Relaxed structures from a DFT study of the aqueous oxidation of the Si-H bond of Si(BH3⁻)(SiH3)(OH)-H (a cluster model of silicon with boron) by H2O2; 3 further explicit waters, one-step oxidation

They can include metastable forms and fragments. Learned potentials proposed many of the starting structures.

The reactants' complex (1 B, 16 H, 6 O and 2 Si atoms, charge -1, singlet), relaxed in B3LYP-D4 in a continuum of water:
25
pbc="F F F"
B -0.377 1.7 -1.121
Si -0.206 0.05 -2.233
O -1.123 -1.266 -1.609
Si 1.998 -0.771 -2.489
H -0.693 0.191 -3.649
O -1.321 -1.793 0.968
O -0.01 -2.297 1.295
O -1.963 0.82 1.713
O 1.421 -0.061 1.617
O -0.002 1.301 3.565
H 0.306 1.628 -0.097
H 0.035 2.635 -1.814
H -1.565 1.885 -0.831
H -1.121 -2.085 -2.128
H 2.082 -2.053 -3.254
H 2.867 0.208 -3.208
H 2.65 -1.027 -1.172
H -1.258 -1.626 -0.02
H 0.528 -1.462 1.432
H -1.738 -0.121 1.53
H -1.668 1.281 0.903
H 1.025 0.397 2.397
H 1.132 0.491 0.864
H -0.787 1.177 2.972
H -0.21 0.801 4.369

The products' complex (1 B, 16 H, 6 O and 2 Si atoms, charge -1, singlet), relaxed in B3LYP-D4 in a continuum of water:
25
pbc="F F F"
B -1.136 -2.591 -0.207
Si -0.058 -1.023 0.362
O -0.961 0.334 0.856
Si 1.394 -1.276 2.223
H 0.018 3.329 0.982
O 0.489 2.57 1.359
O -0.689 0.452 -2.93
O 0.92 -0.479 -0.917
O 2.502 1.67 -0.259
O -2.707 1.049 -1.157
H -1.849 -2.248 -1.159
H -0.374 -3.501 -0.554
H -1.84 -2.965 0.739
H -1.674 0.588 0.218
H 0.651 -1.664 3.46
H 2.17 -0.048 2.57
H 2.401 -2.354 1.99
H -0.103 1.789 1.195
H -0.038 0.12 -2.26
H 1.54 0.264 -0.71
H -0.279 1.244 -3.31
H 3.245 1.408 0.306
H 1.843 2.079 0.358
H -2.052 0.858 -1.874
H -3.411 0.395 -1.281
